Relaxed structures from a DFT study of an ordered monolayer of the thiol C12H23F3S (R-SH → RS* + ½ H2, R = 12,12,12-trifluorododecyl) on bare Ru(0001)

They can include metastable forms, forms that only their symmetry keeps from distorting, and reference structures, such as a clean host or a free molecule. Many lattices were held, and may come from another functional. Learned potentials proposed many of the starting structures, and made any amorphous part.

A slab (24 C, 6 F, 44 H, 28 Ru and 2 S atoms), relaxed in rev-vdW-DF2 with the first 14 atoms held:
104
Lattice="-9.4395 2.3357 0 0 -4.6713 0 0 0 42" pbc="T T F"
Ru -5.394 -3.114 1
Ru -2.697 -3.114 1
Ru 0 -3.114 1
Ru -6.742 -0.779 1
Ru -4.045 -0.779 1
Ru -1.349 -0.779 1
Ru -8.091 1.557 1
Ru -1.349 -3.893 3.126
Ru -8.091 -1.557 3.126
Ru -5.394 -1.557 3.126
Ru -2.697 -1.557 3.126
Ru 0 -1.557 3.126
Ru -6.742 0.779 3.126
Ru -4.045 0.779 3.126
Ru 0.001 -3.117 5.249
Ru -5.396 -3.106 5.262
Ru -2.699 -3.124 5.264
Ru -6.743 -0.776 5.266
Ru -4.059 -0.779 5.275
Ru -1.333 -0.789 5.272
Ru -8.092 1.547 5.258
Ru -1.359 -3.917 7.339
Ru -5.415 -1.587 7.331
Ru -0.006 -1.564 7.319
Ru -8.094 -1.551 7.365
Ru -2.662 -1.566 7.36
Ru -6.741 0.748 7.375
Ru -4.038 0.799 7.358
S -2.744 0.029 9.154
S -7.532 -0.344 9.326
H -5.378 -1.579 9.562
H -1.5 -2.867 10.225
C -6.2 -1.258 10.252
H -0.064 -0.286 10.43
C -1.893 -3.822 10.607
H -6.678 -2.184 10.614
H -5.127 0.47 10.956
C -0.803 -0.019 11.211
H -2.7 -3.62 11.33
C -5.618 -0.425 11.383
H -3.787 -1.555 11.549
H -1.238 -0.966 11.582
H -9.027 -0.729 11.948
H -6.439 -0.063 12.032
C -4.615 -1.235 12.211
C -0.116 -3.946 12.361
H -7.79 1.81 12.493
H -5.104 -2.165 12.563
H -0.888 -3.55 13.051
H -3.556 0.45 13.074
C -8.58 -2.47 13.164
C -4.048 -0.481 13.413
H -2.264 -1.699 13.552
H -9.112 1.314 13.559
H -7.398 -0.823 13.926
H -4.879 -0.159 14.07
C -3.053 -1.311 14.226
C -7.944 -1.701 14.322
H -6.187 -2.945 14.556
H -3.569 -2.202 14.634
H -8.749 -1.289 14.963
H -1.836 0.323 14.956
C -7 -2.535 15.187
C -2.398 -0.536 15.369
H -0.676 -1.83 15.583
H -7.546 1.26 15.589
H -5.843 -0.867 15.935
H -3.186 -0.099 16.014
C -1.466 -1.393 16.226
C -6.394 -1.737 16.342
H -4.676 -3.026 16.622
H -2.033 -2.252 16.635
H -0.238 -4.442 16.968
H -7.212 -1.315 16.958
C -5.461 -2.548 17.241
C -0.817 -0.622 17.374
H -8.523 0.446 17.639
H -6.028 1.293 17.706
H -4.201 -0.903 17.865
H -1.611 -0.171 18.003
C -4.807 -1.702 18.332
C -9.35 0.852 18.254
H -0.478 -2.356 18.624
H -3.117 -3 18.719
H -5.595 -1.191 18.915
H -8.167 -2.201 19.069
C -3.934 -2.516 19.287
C -8.776 1.626 19.442
H -4.536 -3.325 19.736
H -7.086 0.288 19.817
H -2.687 -0.862 19.989
H -0.16 -0.271 20.028
C -3.343 -1.648 20.399
C -7.927 0.75 20.364
F -1.511 -3.145 20.758
H -8.527 -0.065 20.799
H -4.14 -1.148 20.974
F -6.516 -2.123 21.063
C -2.526 -2.436 21.389
C -7.332 1.522 21.514
F -3.269 -3.361 22.061
F -8.283 -2.563 22.295
F -1.919 -1.643 22.31
F -6.559 0.744 22.318

A slab (24 C, 6 F, 44 H, 28 Ru and 2 S atoms), relaxed in rev-vdW-DF2 with the first 14 atoms held:
104
Lattice="-9.4395 2.3357 0 0 -4.6713 0 0 0 42" pbc="T T F"
Ru -5.394 -3.114 1
Ru -2.697 -3.114 1
Ru 0 -3.114 1
Ru -6.742 -0.779 1
Ru -4.045 -0.779 1
Ru -1.349 -0.779 1
Ru -8.091 1.557 1
Ru -1.349 -3.893 3.126
Ru -8.091 -1.557 3.126
Ru -5.394 -1.557 3.126
Ru -2.697 -1.557 3.126
Ru 0 -1.557 3.126
Ru -6.742 0.779 3.126
Ru -4.045 0.779 3.126
Ru -5.39 -3.114 5.271
Ru -2.702 -3.112 5.271
Ru -9.432 -0.781 5.268
Ru -6.736 -0.788 5.259
Ru -4.043 -0.763 5.254
Ru -1.348 -0.791 5.26
Ru -8.101 1.548 5.271
Ru -8.102 -1.547 7.322
Ru -4.041 0.745 7.329
Ru -9.427 0.793 7.324
Ru -1.344 -3.878 7.362
Ru -5.403 -1.567 7.362
Ru -2.7 -1.59 7.374
Ru -6.765 0.799 7.374
S -6.19 -2.65 9.295
S -1.793 -2.629 9.314
H -8.207 -1.166 9.547
H -3.764 0.625 9.719
C -7.516 -1.727 10.221
C -2.969 -3.616 10.367
H -8.994 1.407 10.539
H -2.375 0.202 10.74
H -6.954 -0.955 10.778
H -4.155 -1.959 11.051
C -8.302 2.026 11.143
C -3.577 -2.795 11.488
H -7.611 1.324 11.649
H -0.285 -3.439 11.687
H -5.216 0.491 11.715
H -2.775 -2.344 12.102
C -9.076 -1.845 12.194
C -4.487 1.014 12.366
H -1.236 -0.923 12.522
H -8.357 -1.256 12.798
H -5.863 -2.087 12.935
H -3.887 0.221 12.853
C -0.478 -0.384 13.122
C -5.242 -2.861 13.428
H -9.278 1.168 13.572
H -6.843 0.378 13.687
H -1.785 -3.46 13.778
H -4.518 -2.308 14.06
C -1.169 -4.261 14.229
C -6.12 0.933 14.318
H -2.801 -0.976 14.536
H -0.402 -3.742 14.838
H -5.492 0.16 14.802
H -7.513 -2.189 14.91
C -2.045 -0.443 15.145
C -6.877 -2.958 15.39
H -1.429 -1.233 15.618
H -3.362 -3.508 15.745
H -8.487 0.295 15.669
H -6.152 -2.399 16.015
C -2.75 0.375 16.226
C -7.737 0.825 16.288
H -4.386 -1.004 16.558
H -7.103 0.034 16.735
H -1.991 -3.76 16.831
H -9.071 -2.279 16.965
C -3.634 -0.453 17.157
C -8.445 1.591 17.403
H -0.665 -2.105 17.693
H -3.022 -1.228 17.658
H -4.971 1.157 17.708
H -7.689 -2.561 18.025
C -4.343 0.396 18.211
C -9.305 0.7 18.3
H -5.987 -0.957 18.608
H -8.69 -0.132 18.69
H -3.587 -3.714 18.792
H -1.128 -0.06 19.079
C -5.203 -0.421 19.174
C -0.485 -0.87 19.469
H -4.579 -1.19 19.662
H -6.55 1.185 19.793
H -2.126 -2.263 19.868
H -9.126 1.949 20.053
C -5.852 0.46 20.243
C -1.298 -1.768 20.402
F -7.588 -1.131 20.667
H -0.667 -2.558 20.841
H -5.092 1.033 20.799
F -2.746 0.002 21.098
C -6.628 -0.327 21.266
C -1.906 -1.002 21.55
F -5.835 -1.164 21.993
F -7.295 0.473 22.14
F -0.964 -0.39 22.324
F -2.656 -1.794 22.362

A slab (24 C, 6 F, 44 H, 28 Ru and 2 S atoms), relaxed in rev-vdW-DF2 with the first 14 atoms held:
104
Lattice="-9.4395 2.3357 0 0 -4.6713 0 0 0 42" pbc="T T F"
Ru -5.394 -3.114 1
Ru -2.697 -3.114 1
Ru 0 -3.114 1
Ru -6.742 -0.779 1
Ru -4.045 -0.779 1
Ru -1.349 -0.779 1
Ru -8.091 1.557 1
Ru -1.349 -3.893 3.126
Ru -8.091 -1.557 3.126
Ru -5.394 -1.557 3.126
Ru -2.697 -1.557 3.126
Ru 0 -1.557 3.126
Ru -6.742 0.779 3.126
Ru -4.045 0.779 3.126
Ru -5.393 -3.116 5.244
Ru -2.691 -3.123 5.266
Ru -0.002 -3.118 5.263
Ru -6.747 -0.781 5.263
Ru -4.046 -0.783 5.259
Ru -1.35 -0.778 5.264
Ru -8.091 1.557 5.281
Ru -8.11 -1.555 7.315
Ru -5.404 -1.572 7.321
Ru -9.425 0.76 7.329
Ru -4.049 0.774 7.346
Ru -1.328 -3.942 7.393
Ru -2.662 -1.543 7.364
Ru -6.786 0.751 7.383
S -5.376 -3.063 9.092
S -1.924 -0.481 9.353
H -9.242 0.478 9.491
C -0.565 -1.441 10.199
H -4.591 -1.174 10.331
H -1.079 -2.321 10.626
C -5.056 -2.112 10.671
H -8.718 -2.143 10.772
H -3.33 -3.345 11.003
H -6.049 -1.893 11.096
C -9.292 1.718 11.262
H -7.582 0.401 11.465
C -4.14 -2.885 11.601
H -0.603 -0.128 11.913
C -8.365 0.843 12.116
H -4.688 0.952 12.076
H -2.939 -1.18 12.158
H -8.947 -0.011 12.517
C -3.513 -1.98 12.664
H -7.081 -2.261 12.896
H -1.839 -3.296 13.006
H -4.302 -1.467 13.248
C -7.71 1.586 13.281
C -2.598 -2.757 13.607
H -6.124 0.139 13.561
H -8.496 2.073 13.892
H -3.182 -3.543 14.123
H -1.276 -1.125 14.127
C -6.865 0.681 14.181
C -1.89 -1.889 14.642
H -7.511 -0.1 14.627
H -5.488 -2.457 14.84
H -0.264 -3.267 14.991
H -2.641 -1.325 15.23
C -6.137 1.439 15.291
C -1.011 -2.704 15.586
H -4.559 -0.012 15.586
H -6.876 -2.682 15.906
H -1.629 -3.471 16.092
H -9.102 1.234 16.136
C -5.294 0.544 16.2
C -0.288 -1.865 16.636
H -5.939 -0.225 16.666
H -3.913 -2.581 16.821
H -8.126 -0.942 16.983
H -1.033 -1.301 17.232
C -4.557 -3.349 17.291
C -8.865 -0.368 17.576
H -2.949 -0.09 17.613
H -5.294 -2.788 17.899
H -0.062 -3.461 18.075
C -3.712 0.445 18.213
H -7.481 1.195 18.155
C -8.145 0.456 18.64
H -4.345 -0.339 18.667
H -2.384 -2.646 18.868
H -6.539 -0.933 19.066
H -8.89 1.04 19.21
C -3.026 -3.424 19.321
C -7.344 -0.408 19.612
H -1.373 -0.13 19.7
H -3.789 -2.893 19.915
H -8.003 -1.186 20.034
C -2.191 0.366 20.25
H -6.032 1.167 20.377
H -2.807 -0.422 20.708
C -6.748 0.417 20.751
F -0.75 -2.515 20.911
F -5.031 -1.196 21.174
H -7.538 0.96 21.297
C -1.562 -3.533 21.382
C -6.023 -0.424 21.768
F -0.772 -4.319 22.166
F -2.488 -2.942 22.187
F -6.852 -1.304 22.402
F -5.409 0.323 22.72

A slab (12 C, 3 F, 22 H, 16 Ru and 1 S atoms), relaxed in rev-vdW-DF2 with the first 8 atoms held:
54
Lattice="2.697 4.6713 0 -2.697 4.6713 0 0 0 42" pbc="T T F"
Ru 0 1.557 1
Ru -1.348 3.893 1
Ru 1.348 3.893 1
Ru 0 6.228 1
Ru 0 3.114 3.126
Ru -1.349 5.45 3.126
Ru 1.348 5.45 3.126
Ru 0 7.786 3.126
Ru 0.008 1.553 5.256
Ru -1.344 3.893 5.27
Ru 1.346 3.893 5.288
Ru 0.002 6.225 5.272
Ru 0.006 7.782 7.306
Ru -0.001 3.139 7.367
Ru -1.336 5.444 7.351
Ru 1.326 5.435 7.363
S 0.025 1.54 9.086
H -0.187 7.007 10.311
H -1.51 4.839 10.657
C -1.944 5.846 10.764
C -0.896 6.875 11.154
H 1.32 3.187 11.318
H -0.087 1.137 11.477
H -1.124 3.062 12.109
H 0.394 5.482 12.181
C -0.134 6.43 12.407
C 0.871 7.461 12.921
H -0.849 6.188 13.216
H 0.337 8.397 13.184
H -0.507 1.359 13.867
H 0.668 3.598 13.881
C -1.042 2.293 14.135
C -0.038 3.307 14.683
H 0.947 6.679 14.938
H -0.572 4.237 14.964
H -1.42 6.53 15.61
H -0.227 8.752 15.666
C 0.743 2.789 15.889
C 1.743 3.8 16.452
H 0.033 2.496 16.687
H 1.208 4.733 16.718
H 0.34 7.03 17.427
H -1.135 4.524 17.586
C -0.216 7.952 17.685
C -1.956 4.306 18.293
H -0.957 7.653 18.449
H 0.201 0.584 18.453
H -0.792 2.9 19.503
F 0.588 5.178 19.496
C -1.383 3.823 19.627
C -0.487 4.831 20.293
H 0.504 8.267 20.339
F -1.138 6.006 20.579
F 0.037 4.371 21.461

A slab (12 C, 3 F, 22 H, 16 Ru and 1 S atoms), relaxed in rev-vdW-DF2 with the first 8 atoms held:
54
Lattice="-5.394 0 0 0 -4.6713 0 0 0 42" pbc="T T F"
Ru -2.697 -3.114 1
Ru 0 -3.114 1
Ru -4.045 -0.779 1
Ru -1.349 -0.779 1
Ru -4.045 -3.893 3.126
Ru -1.349 -3.893 3.126
Ru -2.697 -1.557 3.126
Ru 0 -1.557 3.126
Ru -2.698 -3.111 5.241
Ru -5.393 -3.131 5.272
Ru -4.027 -0.789 5.26
Ru -1.368 -0.789 5.259
Ru -5.393 -1.578 7.337
Ru -2.697 -1.6 7.328
Ru -4.041 -3.908 7.36
Ru -1.35 -3.906 7.354
S -0.005 -4.503 9.173
H -1.911 -2.474 10.238
H -4.805 -2.547 10.438
C -0.034 -3.419 10.692
C -1.443 -3.01 11.088
H -2.063 -3.907 11.269
H -4.926 -4.007 11.48
H -3.299 -1.109 11.952
H -0.788 -1.23 12.129
C -1.421 -2.115 12.332
C -2.808 -1.654 12.782
H -3.444 -2.538 12.983
H -0.928 -2.651 13.168
H -4.666 -4.455 13.741
H -2.139 -4.546 13.82
C -2.757 -0.77 14.029
C -4.13 -0.333 14.541
H -2.227 -1.314 14.837
H -4.746 -1.228 14.753
H -0.571 -3.14 15.549
H -3.442 -3.231 15.576
C -4.051 -4.131 15.793
C -0.023 -3.701 16.332
H -0.636 -4.6 16.539
H -3.506 -0.007 16.586
H -4.712 -1.946 17.388
H -1.824 -1.825 17.421
C -5.314 -2.851 17.598
C -1.281 -2.439 18.162
H -1.9 -3.336 18.335
H -4.752 -3.409 18.369
F -3.245 -0.548 19.223
H -0.567 -0.727 19.316
C -1.136 -1.659 19.471
C -2.453 -1.279 20.092
H -0.587 -2.248 20.224
F -3.202 -2.366 20.453
F -2.297 -0.513 21.208

A slab (12 C, 3 F, 22 H, 16 Ru and 1 S atoms), relaxed in rev-vdW-DF2 with the first 8 atoms held:
54
Lattice="-5.394 0 0 0 -4.6713 0 0 0 42" pbc="T T F"
Ru -2.697 -3.114 1
Ru 0 -3.114 1
Ru -4.045 -0.779 1
Ru -1.349 -0.779 1
Ru -4.045 -3.893 3.126
Ru -1.349 -3.893 3.126
Ru -2.697 -1.557 3.126
Ru 0 -1.557 3.126
Ru -2.696 -3.117 5.266
Ru -0.008 -3.115 5.253
Ru -4.045 -0.786 5.261
Ru -1.355 -0.792 5.251
Ru -4.036 -3.912 7.318
Ru -2.71 -1.55 7.31
Ru -1.335 -3.892 7.376
Ru -0.009 -1.596 7.367
H -3.919 -4.028 9.345
S -0.689 -2.74 9.343
C -4.538 -3.442 10.09
H -3.914 -2.577 10.371
H -0.008 -0.557 10.943
H -2.88 -0.726 10.996
C -4.772 -4.378 11.265
C -3.424 -0.198 11.805
H -2.794 -3.993 12.053
H -5.336 -3.846 12.056
H -1.635 -2.101 12.713
H -4.154 -1.986 12.794
C -3.527 -1.104 13.029
C -2.157 -1.564 13.53
H -1.532 -0.675 13.748
H -4.058 -0.569 13.842
H -0.321 -3.441 14.466
H -2.841 -3.344 14.557
C -2.221 -2.452 14.771
C -0.846 -2.892 15.273
H -0.226 -1.997 15.475
H -2.751 -1.909 15.58
H -4.394 -0.081 16.199
H -1.519 -4.659 16.327
C -0.897 -3.765 16.527
C -4.909 -4.198 17.011
H -4.292 -3.298 17.196
H -1.41 -3.214 17.34
H -3.028 -1.386 17.951
H -0.127 -1.303 18.1
C -4.936 -0.384 18.277
C -3.518 -0.755 18.714
H -2.898 -4.525 18.843
H -0.049 -4.509 19.09
F -4.278 -2.608 20.017
C -3.451 -1.51 20.017
F -2.181 -1.983 20.249
F -3.803 -0.753 21.086

A slab (12 C, 3 F, 22 H, 20 Ru and 1 S atoms), relaxed in rev-vdW-DF2 with the first 10 atoms held:
58
Lattice="-6.7425 -2.3357 0 0 -4.6713 0 0 0 42" pbc="T T F"
Ru -4.045 -5.45 1
Ru -5.394 -3.114 1
Ru -2.697 -3.114 1
Ru 0 -3.114 1
Ru -1.349 -0.779 1
Ru -5.394 -6.228 3.126
Ru -4.045 -3.893 3.126
Ru -1.349 -3.893 3.126
Ru -2.697 -1.557 3.126
Ru 0 -1.557 3.126
Ru -4.047 -5.455 5.241
Ru -6.738 -5.457 5.269
Ru -5.392 -3.115 5.285
Ru -2.698 -3.12 5.273
Ru -1.347 -0.787 5.26
Ru -1.304 -3.882 7.327
Ru -0.057 -1.553 7.329
Ru -5.448 -6.271 7.393
Ru -4.04 -3.895 7.356
Ru -2.655 -1.59 7.366
S -4.02 -5.475 9.05
H -1.409 -1.055 10.097
C -3.436 -5.735 10.796
H -1.917 -4.192 10.809
C -1.988 -5.29 10.935
H -3.556 -2.147 10.963
H -4.132 -5.188 11.454
H -6.081 -3.42 11.467
H -6.516 -6.571 12.256
C -6.615 -3.001 12.343
C -1.352 -1.05 12.258
H -1.447 -2.149 12.362
H -3.907 -3.446 12.922
H -1.901 -5.286 13.114
C -5.955 -3.478 13.637
H -6.037 -4.582 13.701
H -4.41 -1.966 13.745
C -4.489 -3.07 13.787
H -1.782 -3.466 14.467
H -6.527 -3.087 14.503
H -3.896 -4.684 15.104
C -3.861 -3.577 15.085
C -2.42 -3.111 15.3
H -2.385 -2.005 15.256
H -4.476 -3.243 15.94
H -6.479 -5.865 16.066
C -1.833 -3.579 16.632
H -1.877 -4.684 16.688
H -0.337 -2.015 16.755
C -0.392 -3.115 16.853
H -2.47 -3.21 17.457
F -4.317 -5.964 17.558
C -6.616 -5.872 18.23
H -6.657 -6.966 18.347
C -5.192 -5.462 18.493
F -5.029 -4.097 18.467
H -0.488 -3.097 19.033
F -4.747 -5.882 19.71

A slab (12 C, 3 F, 22 H, 20 Ru and 1 S atoms), relaxed in rev-vdW-DF2 with the first 10 atoms held:
58
Lattice="-6.7425 -2.3357 0 0 -4.6713 0 0 0 42" pbc="T T F"
Ru -4.045 -5.45 1
Ru -5.394 -3.114 1
Ru -2.697 -3.114 1
Ru 0 -3.114 1
Ru -1.349 -0.779 1
Ru -5.394 -6.228 3.126
Ru -4.045 -3.893 3.126
Ru -1.349 -3.893 3.126
Ru -2.697 -1.557 3.126
Ru 0 -1.557 3.126
Ru -6.741 -5.459 5.26
Ru -4.045 -5.453 5.262
Ru -5.4 -3.119 5.256
Ru -2.695 -3.117 5.274
Ru -1.347 -0.791 5.266
Ru -4.022 -3.913 7.337
Ru -1.38 -3.883 7.322
Ru -2.672 -1.571 7.329
Ru -5.387 -6.276 7.362
Ru -0.011 -1.556 7.397
S -6.054 -2.721 9.334
H -4.012 -4.194 9.394
H -3.308 -1.813 9.975
C -4.583 -3.538 10.117
H -1.846 -3.727 10.571
H -4.999 -4.256 10.846
C -3.639 -2.536 10.754
H -1.149 -1.452 11.347
C -2.412 -3.207 11.37
H -4.184 -1.95 11.518
H -6.443 -5.739 11.961
H -2.734 -3.99 12.085
C -1.494 -2.21 12.077
C -0.287 -2.871 12.738
H -5.81 -3.413 12.804
H -2.074 -1.659 12.844
H -4.309 -5.38 13.32
H -0.632 -3.656 13.44
C -6.129 -4.224 13.487
C -4.905 -4.888 14.114
H -3.592 -3.164 14.209
H -6.719 -3.725 14.282
H -5.238 -5.7 14.787
H -2.261 -5.212 14.876
C -4.005 -3.929 14.894
C -2.866 -4.65 15.614
H -4.611 -3.379 15.639
H -1.492 -2.977 15.724
H -3.297 -5.404 16.299
C -1.954 -3.713 16.408
H -0.247 -0.404 16.437
F -5.997 -5.055 17.121
C -0.862 -4.493 17.144
H -2.556 -3.142 17.136
C -6.659 -5.96 17.928
H -1.301 -0.538 17.857
F -5.691 -2.015 18.559
F -0.554 -2.884 18.886

A slab (12 C, 3 F, 22 H, 20 Ru and 1 S atoms), relaxed in rev-vdW-DF2 with the first 10 atoms held:
58
Lattice="-6.7425 -2.3357 0 0 -4.6713 0 0 0 42" pbc="T T F"
Ru -4.045 -5.45 1
Ru -5.394 -3.114 1
Ru -2.697 -3.114 1
Ru 0 -3.114 1
Ru -1.349 -0.779 1
Ru -5.394 -6.228 3.126
Ru -4.045 -3.893 3.126
Ru -1.349 -3.893 3.126
Ru -2.697 -1.557 3.126
Ru 0 -1.557 3.126
Ru -5.394 -3.118 5.239
Ru -4.044 -5.455 5.269
Ru -6.74 -5.446 5.28
Ru -2.698 -3.124 5.269
Ru -1.341 -0.785 5.276
Ru -5.389 -6.242 7.34
Ru -1.394 -3.89 7.329
Ru -2.656 -1.549 7.328
Ru -4 -3.928 7.378
Ru -0.046 -1.594 7.394
S -5.327 -3.079 9.072
H -2.716 -2.441 10.099
H -3.048 -4.052 10.729
C -4.732 -2.708 10.807
C -3.24 -2.978 10.916
H -4.987 -6.32 10.97
H -5.335 -3.334 11.485
H -0.617 -2.482 11.508
H -1.051 -4.02 12.265
C -2.644 -2.555 12.261
C -1.161 -2.921 12.368
H -2.766 -1.462 12.391
H -5.206 -4.882 13.002
H -3.203 -3.026 13.093
C -0.525 -2.463 13.681
H -5.758 -6.344 13.825
H -0.587 -1.358 13.751
C -5.812 -5.237 13.859
H -1.123 -2.849 14.531
H -3.109 -4.835 14.566
C -5.193 -4.736 15.165
H -5.225 -3.63 15.186
H -3.718 -1.641 15.321
C -3.754 -5.207 15.386
H -5.816 -5.071 16.014
H -1.083 -4.785 16.157
C -3.177 -4.763 16.731
H -3.233 -3.66 16.812
H -1.664 -1.641 16.834
C -1.73 -5.215 16.943
H -3.81 -5.158 17.546
F -5.658 -2.36 17.633
C -1.209 -4.8 18.321
H -1.258 -3.707 18.447
F -6.353 -4.232 18.547
C -6.523 -2.867 18.575
H -1.817 -5.251 19.124
F -6.07 -2.444 19.789
